Relaxed structures from a DFT study of W(CO)6 adsorbed on bare Ru(0001)

They can include metastable forms and reference structures, such as a clean host or a free molecule. Learned potentials proposed many of the starting structures, and made any amorphous part.

A slab (C6O6Ru64W), relaxed in r2SCAN+rVV10 with the first 32 atoms held:
77
Lattice="10.788 0 0 -5.394 9.3427 0 0 0 27" pbc="T T F"
Ru 0 1.557 5
Ru 2.697 1.557 5
Ru 5.394 1.557 5
Ru 8.091 1.557 5
Ru -1.349 3.893 5
Ru 1.349 3.893 5
Ru 4.045 3.893 5
Ru 6.743 3.893 5
Ru -2.697 6.229 5
Ru 0 6.229 5
Ru 2.697 6.229 5
Ru 5.394 6.229 5
Ru -4.045 8.564 5
Ru -1.349 8.564 5
Ru 1.349 8.564 5
Ru 4.045 8.564 5
Ru 1.349 0.779 7.126
Ru 4.045 0.779 7.126
Ru 6.743 0.779 7.126
Ru 9.44 0.779 7.126
Ru 0 3.114 7.126
Ru 2.697 3.114 7.126
Ru 5.394 3.114 7.126
Ru 8.091 3.114 7.126
Ru -1.349 5.45 7.126
Ru 1.349 5.45 7.126
Ru 4.045 5.45 7.126
Ru 6.743 5.45 7.126
Ru -2.697 7.786 7.126
Ru 0 7.786 7.126
Ru 2.697 7.786 7.126
Ru 5.394 7.786 7.126
Ru -1.343 3.885 9.247
Ru 1.361 3.893 9.249
Ru 4.051 3.892 9.232
Ru 6.744 3.869 9.217
Ru -2.683 6.231 9.228
Ru 5.392 6.236 9.221
Ru -4.036 8.558 9.232
Ru 1.346 8.572 9.248
Ru 4.052 8.563 9.242
Ru 0.008 1.554 9.253
Ru 2.703 1.557 9.259
Ru 5.407 1.551 9.255
Ru 8.104 1.552 9.256
Ru 0.016 6.229 9.252
Ru 2.721 6.216 9.255
Ru -1.355 8.552 9.265
Ru 1.359 0.841 11.319
Ru 4.087 0.8 11.289
Ru 6.737 0.771 11.286
Ru 9.445 0.809 11.284
Ru 0.009 3.128 11.286
Ru 2.705 3.139 11.292
Ru 5.361 3.091 11.277
Ru 8.102 3.086 11.323
Ru 1.336 5.424 11.291
Ru 6.794 5.409 11.306
Ru -1.292 5.476 11.28
Ru -0.024 7.79 11.289
Ru 2.67 7.813 11.309
Ru 4.083 5.445 11.427
Ru -2.655 7.759 11.409
Ru 5.379 7.799 11.398
C -3.991 8.505 12.774
C 3.905 6.775 12.927
C 7.08 4.654 13.126
O 1.446 0.246 13.405
O 2.937 7.351 13.44
O 7.67 3.659 13.495
W 6.03 6.429 13.698
C 5.154 5.066 14.874
C -3.119 6.595 14.855
C 5.295 7.783 15.042
O 4.647 4.276 15.529
O -2.194 6.693 15.52
O 4.886 8.513 15.813

A slab (C6O6Ru64W), relaxed in r2SCAN+rVV10 with the first 32 atoms held:
77
Lattice="10.788 0 0 -5.394 9.3427 0 0 0 27" pbc="T T F"
Ru 0 1.557 5
Ru 2.697 1.557 5
Ru 5.394 1.557 5
Ru 8.091 1.557 5
Ru -1.349 3.893 5
Ru 1.349 3.893 5
Ru 4.045 3.893 5
Ru 6.743 3.893 5
Ru -2.697 6.229 5
Ru 0 6.229 5
Ru 2.697 6.229 5
Ru 5.394 6.229 5
Ru -4.045 8.564 5
Ru -1.349 8.564 5
Ru 1.349 8.564 5
Ru 4.045 8.564 5
Ru 1.349 0.779 7.126
Ru 4.045 0.779 7.126
Ru 6.743 0.779 7.126
Ru 9.44 0.779 7.126
Ru 0 3.114 7.126
Ru 2.697 3.114 7.126
Ru 5.394 3.114 7.126
Ru 8.091 3.114 7.126
Ru -1.349 5.45 7.126
Ru 1.349 5.45 7.126
Ru 4.045 5.45 7.126
Ru 6.743 5.45 7.126
Ru -2.697 7.786 7.126
Ru 0 7.786 7.126
Ru 2.697 7.786 7.126
Ru 5.394 7.786 7.126
Ru 0.002 1.542 9.249
Ru 2.705 1.554 9.243
Ru 5.408 1.556 9.245
Ru 8.103 1.553 9.233
Ru 1.347 3.87 9.215
Ru 4.056 3.89 9.246
Ru 6.759 3.892 9.241
Ru 0.016 6.234 9.211
Ru 2.708 6.237 9.236
Ru 5.403 6.235 9.245
Ru -1.364 8.561 9.214
Ru 1.372 8.557 9.233
Ru -1.34 3.906 9.267
Ru -2.672 6.22 9.265
Ru 4.029 8.546 9.274
Ru -4.045 8.562 9.25
Ru 1.357 0.783 11.291
Ru 4.021 0.789 11.264
Ru 6.76 0.839 11.315
Ru 9.477 0.786 11.295
Ru 0.014 3.078 11.287
Ru 2.695 3.082 11.265
Ru 5.377 3.099 11.271
Ru 8.111 3.141 11.341
Ru 1.386 5.382 11.297
Ru 4.099 5.431 11.313
Ru 6.768 5.457 11.324
Ru -2.712 7.805 11.288
Ru -0.032 7.847 11.298
Ru 5.421 7.817 11.294
Ru -1.297 5.486 11.473
Ru 2.677 7.773 11.537
C -2.547 4.676 12.848
C 1.243 8.696 12.947
C 2.749 6.046 12.958
O 6.694 0.497 13.425
O 3.77 5.525 13.428
W 0.77 6.671 13.506
O 8.008 4.6 14.003
C 0.394 4.834 14.339
C -1.016 7.269 14.322
O 0.221 3.812 14.82
O -1.993 7.627 14.796
C 1.731 7.236 15.192
O 2.303 7.572 16.121

A slab (C6O6Ru64W), relaxed in r2SCAN+rVV10 with the first 32 atoms held:
77
Lattice="10.788 0 0 -5.394 9.3427 0 0 0 27" pbc="T T F"
Ru 0 1.557 5
Ru 2.697 1.557 5
Ru 5.394 1.557 5
Ru 8.091 1.557 5
Ru -1.349 3.893 5
Ru 1.349 3.893 5
Ru 4.045 3.893 5
Ru 6.743 3.893 5
Ru -2.697 6.229 5
Ru 0 6.229 5
Ru 2.697 6.229 5
Ru 5.394 6.229 5
Ru -4.045 8.564 5
Ru -1.349 8.564 5
Ru 1.349 8.564 5
Ru 4.045 8.564 5
Ru 1.349 0.779 7.126
Ru 4.045 0.779 7.126
Ru 6.743 0.779 7.126
Ru 9.44 0.779 7.126
Ru 0 3.114 7.126
Ru 2.697 3.114 7.126
Ru 5.394 3.114 7.126
Ru 8.091 3.114 7.126
Ru -1.349 5.45 7.126
Ru 1.349 5.45 7.126
Ru 4.045 5.45 7.126
Ru 6.743 5.45 7.126
Ru -2.697 7.786 7.126
Ru 0 7.786 7.126
Ru 2.697 7.786 7.126
Ru 5.394 7.786 7.126
Ru 0.025 1.546 9.223
Ru 8.091 1.555 9.229
Ru 0.008 6.222 9.243
Ru 5.398 6.2 9.215
Ru -4.021 8.569 9.218
Ru 1.363 8.557 9.248
Ru 4.035 8.567 9.204
Ru 2.688 1.541 9.268
Ru 5.393 1.565 9.252
Ru -1.342 3.897 9.252
Ru 1.354 3.882 9.264
Ru 4.058 3.877 9.253
Ru 6.753 3.893 9.267
Ru -2.689 6.213 9.255
Ru 2.703 6.239 9.261
Ru -1.347 8.562 9.254
Ru 6.732 0.786 11.282
Ru 9.412 0.773 11.301
Ru 5.42 3.109 11.297
Ru 8.085 3.111 11.281
Ru -0.014 3.161 11.328
Ru 2.731 3.177 11.344
Ru 4.02 5.422 11.275
Ru 6.751 5.437 11.329
Ru -1.326 5.474 11.288
Ru 1.357 5.463 11.294
Ru -2.641 7.775 11.28
Ru 0.011 7.797 11.289
Ru 2.701 7.794 11.344
Ru 5.424 7.753 11.269
Ru 4.089 0.761 11.364
Ru 1.341 0.752 11.555
C 2.758 1.502 12.808
C -0.088 1.471 12.878
C 5.817 7.108 13.19
O -0.126 2.6 13.41
O 6.444 6.114 13.486
W 4.586 8.759 13.563
O 2.903 1.754 13.957
C 8.59 0.653 14.429
C 3.486 7.346 14.494
O 7.819 1.322 14.938
O 2.87 6.55 15.042
C -5.012 9.069 15.152
O -4.295 9.24 16.024

A slab (C6O6Ru64W), relaxed in r2SCAN+rVV10 with the first 32 atoms held:
77
Lattice="10.788 0 0 -5.394 9.3427 0 0 0 27" pbc="T T F"
Ru 0 1.557 5
Ru 2.697 1.557 5
Ru 5.394 1.557 5
Ru 8.091 1.557 5
Ru -1.349 3.893 5
Ru 1.349 3.893 5
Ru 4.045 3.893 5
Ru 6.743 3.893 5
Ru -2.697 6.229 5
Ru 0 6.229 5
Ru 2.697 6.229 5
Ru 5.394 6.229 5
Ru -4.045 8.564 5
Ru -1.349 8.564 5
Ru 1.349 8.564 5
Ru 4.045 8.564 5
Ru 1.349 0.779 7.126
Ru 4.045 0.779 7.126
Ru 6.743 0.779 7.126
Ru 9.44 0.779 7.126
Ru 0 3.114 7.126
Ru 2.697 3.114 7.126
Ru 5.394 3.114 7.126
Ru 8.091 3.114 7.126
Ru -1.349 5.45 7.126
Ru 1.349 5.45 7.126
Ru 4.045 5.45 7.126
Ru 6.743 5.45 7.126
Ru -2.697 7.786 7.126
Ru 0 7.786 7.126
Ru 2.697 7.786 7.126
Ru 5.394 7.786 7.126
Ru -0.006 1.551 9.237
Ru 2.724 1.554 9.215
Ru -1.35 3.886 9.239
Ru 1.351 3.891 9.246
Ru 4.05 3.89 9.241
Ru 0 6.229 9.24
Ru 2.7 6.228 9.246
Ru 5.41 6.207 9.215
Ru -4.05 8.567 9.21
Ru 1.354 8.569 9.238
Ru 4.048 8.573 9.237
Ru 8.123 1.539 9.266
Ru 5.412 1.554 9.251
Ru 6.754 3.88 9.251
Ru -2.694 6.241 9.268
Ru -1.357 8.556 9.269
Ru 1.391 0.844 11.297
Ru 4.072 0.805 11.29
Ru 6.728 0.803 11.292
Ru 2.73 3.125 11.265
Ru 5.391 3.116 11.288
Ru 8.063 3.115 11.293
Ru -0.006 3.171 11.314
Ru 1.373 5.436 11.272
Ru 4.053 5.416 11.265
Ru 6.734 5.415 11.29
Ru -1.361 5.464 11.33
Ru 5.359 7.716 11.297
Ru -0.019 7.789 11.332
Ru 2.645 7.764 11.313
Ru 9.466 0.764 11.549
Ru -2.744 7.813 11.47
C -1.473 7.092 12.846
C 0.138 1.687 12.952
C 4.003 8.377 12.952
O 0.079 2.832 13.427
O 2.982 7.856 13.426
W -4.806 9.003 13.506
O -1.233 6.95 13.994
C 2.367 0.262 14.333
C 6.36 7.163 14.33
O 3.34 0.623 14.812
O 6.539 6.14 14.807
C 10.407 0.215 15.191
O 9.829 0.545 16.117

A slab (C6O6Ru64W), relaxed in rev-vdW-DF2 with the first 32 atoms held:
77
Lattice="10.8452 0 0 -5.4226 9.3922 0 0 0 27.1431" pbc="T T F"
Ru 0 1.565 5.026
Ru 2.711 1.565 5.026
Ru 5.423 1.565 5.026
Ru 8.134 1.565 5.026
Ru -1.356 3.914 5.026
Ru 1.356 3.914 5.026
Ru 4.066 3.914 5.026
Ru 6.779 3.914 5.026
Ru -2.711 6.262 5.026
Ru 0 6.262 5.026
Ru 2.711 6.262 5.026
Ru 5.423 6.262 5.026
Ru -4.066 8.609 5.026
Ru -1.356 8.609 5.026
Ru 1.356 8.609 5.026
Ru 4.066 8.609 5.026
Ru 1.356 0.783 7.164
Ru 4.066 0.783 7.164
Ru 6.779 0.783 7.164
Ru 9.49 0.783 7.164
Ru 0 3.131 7.164
Ru 2.711 3.131 7.164
Ru 5.423 3.131 7.164
Ru 8.134 3.131 7.164
Ru -1.356 5.479 7.164
Ru 1.356 5.479 7.164
Ru 4.066 5.479 7.164
Ru 6.779 5.479 7.164
Ru -2.711 7.827 7.164
Ru 0 7.827 7.164
Ru 2.711 7.827 7.164
Ru 5.423 7.827 7.164
Ru 0.006 1.562 9.301
Ru 2.716 1.565 9.307
Ru 5.433 1.56 9.303
Ru 8.147 1.561 9.305
Ru -1.35 3.906 9.295
Ru 1.367 3.914 9.296
Ru 4.071 3.913 9.279
Ru 6.778 3.891 9.265
Ru 2.733 6.25 9.303
Ru -2.699 6.265 9.276
Ru 0.015 6.261 9.298
Ru 5.42 6.27 9.27
Ru -4.059 8.603 9.28
Ru -1.364 8.597 9.312
Ru 1.351 8.617 9.295
Ru 4.072 8.609 9.291
Ru 6.772 0.777 11.347
Ru 9.493 0.814 11.347
Ru 0.008 3.144 11.348
Ru 5.387 3.107 11.337
Ru -1.298 5.505 11.339
Ru -0.024 7.832 11.35
Ru 1.365 0.845 11.38
Ru 4.109 0.804 11.351
Ru 8.145 3.101 11.383
Ru 2.719 3.157 11.353
Ru 6.828 5.439 11.367
Ru 1.34 5.452 11.352
Ru 2.681 7.855 11.369
Ru 4.106 5.474 11.483
Ru -2.671 7.799 11.467
Ru 5.406 7.839 11.46
C -4.007 8.545 12.843
C 3.957 6.84 12.98
C 7.121 4.693 13.199
O 1.462 0.249 13.47
O 2.974 7.407 13.502
O 7.716 3.69 13.566
W 6.074 6.477 13.768
C -3.124 6.638 14.928
C 5.182 5.117 14.95
C 5.345 7.827 15.13
O 4.664 4.332 15.617
O -2.194 6.736 15.6
O 4.941 8.553 15.92

A slab (C6O6Ru64W), relaxed in vdW-DF2 with the first 32 atoms held:
77
Lattice="11.1785 0 0 -5.5893 9.6809 0 0 0 27.9774" pbc="T T F"
Ru 0 1.613 5.181
Ru 2.795 1.613 5.181
Ru 5.589 1.613 5.181
Ru 8.384 1.613 5.181
Ru -1.398 4.034 5.181
Ru 1.398 4.034 5.181
Ru 4.191 4.034 5.181
Ru 6.987 4.034 5.181
Ru -2.795 6.455 5.181
Ru 0 6.455 5.181
Ru 2.795 6.455 5.181
Ru 5.589 6.455 5.181
Ru -4.191 8.874 5.181
Ru -1.398 8.874 5.181
Ru 1.398 8.874 5.181
Ru 4.191 8.874 5.181
Ru 1.398 0.807 7.384
Ru 4.191 0.807 7.384
Ru 6.987 0.807 7.384
Ru 9.782 0.807 7.384
Ru 0 3.227 7.384
Ru 2.795 3.227 7.384
Ru 5.589 3.227 7.384
Ru 8.384 3.227 7.384
Ru -1.398 5.647 7.384
Ru 1.398 5.647 7.384
Ru 4.191 5.647 7.384
Ru 6.987 5.647 7.384
Ru -2.795 8.068 7.384
Ru 0 8.068 7.384
Ru 2.795 8.068 7.384
Ru 5.589 8.068 7.384
Ru 5.584 6.452 9.539
Ru 0.006 1.61 9.572
Ru 2.798 1.612 9.591
Ru 5.595 1.602 9.585
Ru 8.394 1.614 9.597
Ru -1.394 4.024 9.572
Ru 1.409 4.031 9.566
Ru 6.984 4.028 9.569
Ru 4.205 4.051 9.584
Ru -2.803 6.447 9.584
Ru 2.818 6.448 9.573
Ru 0.01 6.451 9.586
Ru -4.192 8.862 9.58
Ru -1.389 8.869 9.583
Ru 1.404 8.877 9.589
Ru 4.202 8.855 9.573
Ru 1.406 0.845 11.715
Ru 4.221 0.816 11.69
Ru 6.99 0.793 11.697
Ru 9.765 0.807 11.68
Ru 0.007 3.237 11.686
Ru 2.792 3.201 11.688
Ru 5.559 3.183 11.688
Ru 8.407 3.197 11.717
Ru -1.341 5.663 11.673
Ru 1.36 5.651 11.685
Ru -2.734 8.043 11.703
Ru 0.002 8.07 11.695
Ru 2.792 8.089 11.698
Ru 7.025 5.63 11.813
Ru 5.571 8.094 11.832
Ru 4.147 5.631 12.005
C -4.778 8.747 13.607
C 7.472 4.988 13.678
C 3.385 5.279 13.719
O 1.168 0.179 13.964
O 8.106 4.046 14.095
W 6.115 6.677 14.286
O 2.843 5.038 14.729
C 4.656 7.673 15.378
C -3.534 7.285 15.465
C 5.767 5.209 15.725
O 3.83 8.203 15.982
O -2.635 7.648 16.096
O 5.592 4.419 16.542

A slab (C6O6Ru64W), relaxed in rev-vdW-DF2 with the first 32 atoms held:
77
Lattice="10.8452 0 0 -5.4226 9.3922 0 0 0 27.1431" pbc="T T F"
Ru 0 1.565 5.026
Ru 2.711 1.565 5.026
Ru 5.423 1.565 5.026
Ru 8.134 1.565 5.026
Ru -1.356 3.914 5.026
Ru 1.356 3.914 5.026
Ru 4.066 3.914 5.026
Ru 6.779 3.914 5.026
Ru -2.711 6.262 5.026
Ru 0 6.262 5.026
Ru 2.711 6.262 5.026
Ru 5.423 6.262 5.026
Ru -4.066 8.609 5.026
Ru -1.356 8.609 5.026
Ru 1.356 8.609 5.026
Ru 4.066 8.609 5.026
Ru 1.356 0.783 7.164
Ru 4.066 0.783 7.164
Ru 6.779 0.783 7.164
Ru 9.49 0.783 7.164
Ru 0 3.131 7.164
Ru 2.711 3.131 7.164
Ru 5.423 3.131 7.164
Ru 8.134 3.131 7.164
Ru -1.356 5.479 7.164
Ru 1.356 5.479 7.164
Ru 4.066 5.479 7.164
Ru 6.779 5.479 7.164
Ru -2.711 7.827 7.164
Ru 0 7.827 7.164
Ru 2.711 7.827 7.164
Ru 5.423 7.827 7.164
Ru 0.024 1.555 9.275
Ru 2.701 1.55 9.315
Ru 5.423 1.573 9.3
Ru 8.132 1.565 9.276
Ru -1.351 3.918 9.3
Ru 1.36 3.904 9.31
Ru 4.076 3.898 9.298
Ru 6.79 3.914 9.314
Ru -2.704 6.248 9.303
Ru 5.426 6.234 9.264
Ru 0.007 6.256 9.291
Ru 2.717 6.272 9.307
Ru -4.045 8.615 9.268
Ru -1.355 8.607 9.3
Ru 1.368 8.604 9.296
Ru 4.056 8.613 9.254
Ru 6.769 0.791 11.343
Ru 8.126 3.127 11.343
Ru 4.039 5.448 11.336
Ru -2.655 7.819 11.342
Ru 0.01 7.837 11.35
Ru 5.452 7.794 11.33
Ru 4.106 0.766 11.419
Ru 9.459 0.777 11.363
Ru 5.449 3.126 11.356
Ru -0.015 3.179 11.39
Ru 2.745 3.188 11.407
Ru -1.335 5.503 11.351
Ru 1.364 5.492 11.355
Ru 6.787 5.464 11.39
Ru 2.716 7.836 11.406
Ru 1.35 0.755 11.607
C -0.095 1.467 12.941
C 2.781 1.535 12.871
C 5.845 7.151 13.256
O -0.127 2.607 13.473
O 6.476 6.151 13.557
W 4.608 8.807 13.634
O 2.922 1.734 14.038
C 8.639 0.645 14.521
C 3.525 7.387 14.591
O 7.865 1.306 15.056
O 2.919 6.588 15.162
C -5.036 9.117 15.223
O -4.313 9.287 16.102

A slab (C6O6Ru64W), relaxed in vdW-DF2 with the first 32 atoms held:
77
Lattice="11.1785 0 0 -5.5893 9.6809 0 0 0 27.9774" pbc="T T F"
Ru 0 1.613 5.181
Ru 2.795 1.613 5.181
Ru 5.589 1.613 5.181
Ru 8.384 1.613 5.181
Ru -1.398 4.034 5.181
Ru 1.398 4.034 5.181
Ru 4.191 4.034 5.181
Ru 6.987 4.034 5.181
Ru -2.795 6.455 5.181
Ru 0 6.455 5.181
Ru 2.795 6.455 5.181
Ru 5.589 6.455 5.181
Ru -4.191 8.874 5.181
Ru -1.398 8.874 5.181
Ru 1.398 8.874 5.181
Ru 4.191 8.874 5.181
Ru 1.398 0.807 7.384
Ru 4.191 0.807 7.384
Ru 6.987 0.807 7.384
Ru 9.782 0.807 7.384
Ru 0 3.227 7.384
Ru 2.795 3.227 7.384
Ru 5.589 3.227 7.384
Ru 8.384 3.227 7.384
Ru -1.398 5.647 7.384
Ru 1.398 5.647 7.384
Ru 4.191 5.647 7.384
Ru 6.987 5.647 7.384
Ru -2.795 8.068 7.384
Ru 0 8.068 7.384
Ru 2.795 8.068 7.384
Ru 5.589 8.068 7.384
Ru 0.021 1.601 9.548
Ru 4.191 8.88 9.549
Ru 2.779 1.588 9.608
Ru 5.591 1.619 9.57
Ru 8.386 1.61 9.565
Ru -1.391 4.039 9.586
Ru 1.4 4.026 9.597
Ru 4.199 4.019 9.583
Ru 6.998 4.038 9.602
Ru -2.789 6.437 9.587
Ru 0.006 6.448 9.573
Ru 5.59 6.429 9.555
Ru 2.797 6.467 9.587
Ru -4.175 8.878 9.556
Ru -1.399 8.874 9.582
Ru 1.408 8.869 9.578
Ru 6.965 0.81 11.681
Ru 9.758 0.799 11.724
Ru 5.607 3.222 11.698
Ru 8.372 3.225 11.686
Ru -0.005 3.286 11.727
Ru 2.83 3.293 11.721
Ru 4.158 5.611 11.673
Ru 6.995 5.619 11.725
Ru -1.38 5.669 11.695
Ru 1.407 5.666 11.698
Ru -2.734 8.044 11.677
Ru 5.61 8.026 11.709
Ru 0.013 8.075 11.694
Ru 2.792 8.081 11.746
Ru 4.231 0.793 11.784
Ru 1.4 0.779 12.022
C 2.887 1.218 13.396
C -0.043 1.516 13.357
C 5.974 7.446 13.782
O -0.094 2.62 13.927
O 6.633 6.486 14.089
W 4.658 9.082 14.085
O 3.052 1.425 14.549
C 8.827 0.705 14.929
C 3.502 7.651 15.002
O 8.053 1.388 15.438
O 2.857 6.852 15.534
C -5.365 9.423 15.754
O -4.672 9.613 16.654
